Tetragonal RbKMgSnTe4 from first principles

This crystal was modelled from K2MgSnTe4 (I-42m; itself a constructed crystal) by replacing 50% of the K by Rb in an ordered pattern, then rearranging the Mg and Sn atoms into a pattern of space group P4222.

HSE06: hybrid DFT (VASP), gave the structure
r2SCAN: meta-GGA DFT (VASP), relaxed for itself
MACE-MPA-0: machine-learned potential, relaxed for itself

Computing times, on virtual CPUs of a shared AMD EPYC server
Method | k-points | One run
HSE06 (VASP) | 2×2×2 | 6.1 min on 12 CPUs
r2SCAN (VASP) | 4×3×3 | 5.8 min on 2 CPUs
revTPSS (VASP) | 4×3×3 | 8.8 min on 2 CPUs
mTASK (VASP) | 4×3×3 | 28 min on 2 CPUs
PBE0 (VASP) | 2×2×2 | 3.7 min on 12 CPUs
MACE-MPA-0 | n/a | under 1 s on 1 CPU
One run is the wall time to compute the 16-atom cell from scratch, at fixed geometry with those k-points, plus any analysis of its bands, orbitals and charges, which differs between methods. Semilocal runs correct the energies, forces and stresses of HSE06 (VASP) for a coarse k-mesh, and a single run's time leaves them out.

A machine-learned potential finds that this structure, once disturbed, distorts and gains at least 7 meV per atom. Spin-orbit coupling is left out of the properties listed below, though the crystal holds Te. The HSE06 k-mesh is coarse, which can put its gap about 0.05 eV off.

Property | HSE06 | r2SCAN | MACE-MPA-0
Band gap (eV) | 1.10 | 0.68 | n/a
Formation energy (eV/atom) | −0.789 | −0.847 | −0.696
Volume per atom (Å³) | 34.67 | 34.83 | 36.06
Bulk modulus (GPa) | n/a | n/a | 18

In HSE06 the gap is indirect. PBE0 typically makes a semiconductor's gap 0.5 eV too wide. The hybrid PBE0 in the program VASP disagrees on the band gap, giving 1.78 eV. LDA in the program VASP disagrees on the volume per atom, giving 31.61 Å³.

At 0 K, MACE-MPA-0 finds no imaginary vibration at the zone centre. In HSE06 another ordering, of space group I222, lies 78 meV/atom lower.

The crystal is tetragonal, P4222 (No. 93), with a = 8.771 Å, c = 7.212 Å. Its sites are Mg 2a (0, 0, 0); Sn 2b (1/2, 1/2, 0); Rb 2d (1/2, 0, 0); K 2c (0, 1/2, 0); Te 4o (0.178, 0.178, 3/4), 4n (0.327, 0.327, 1/4).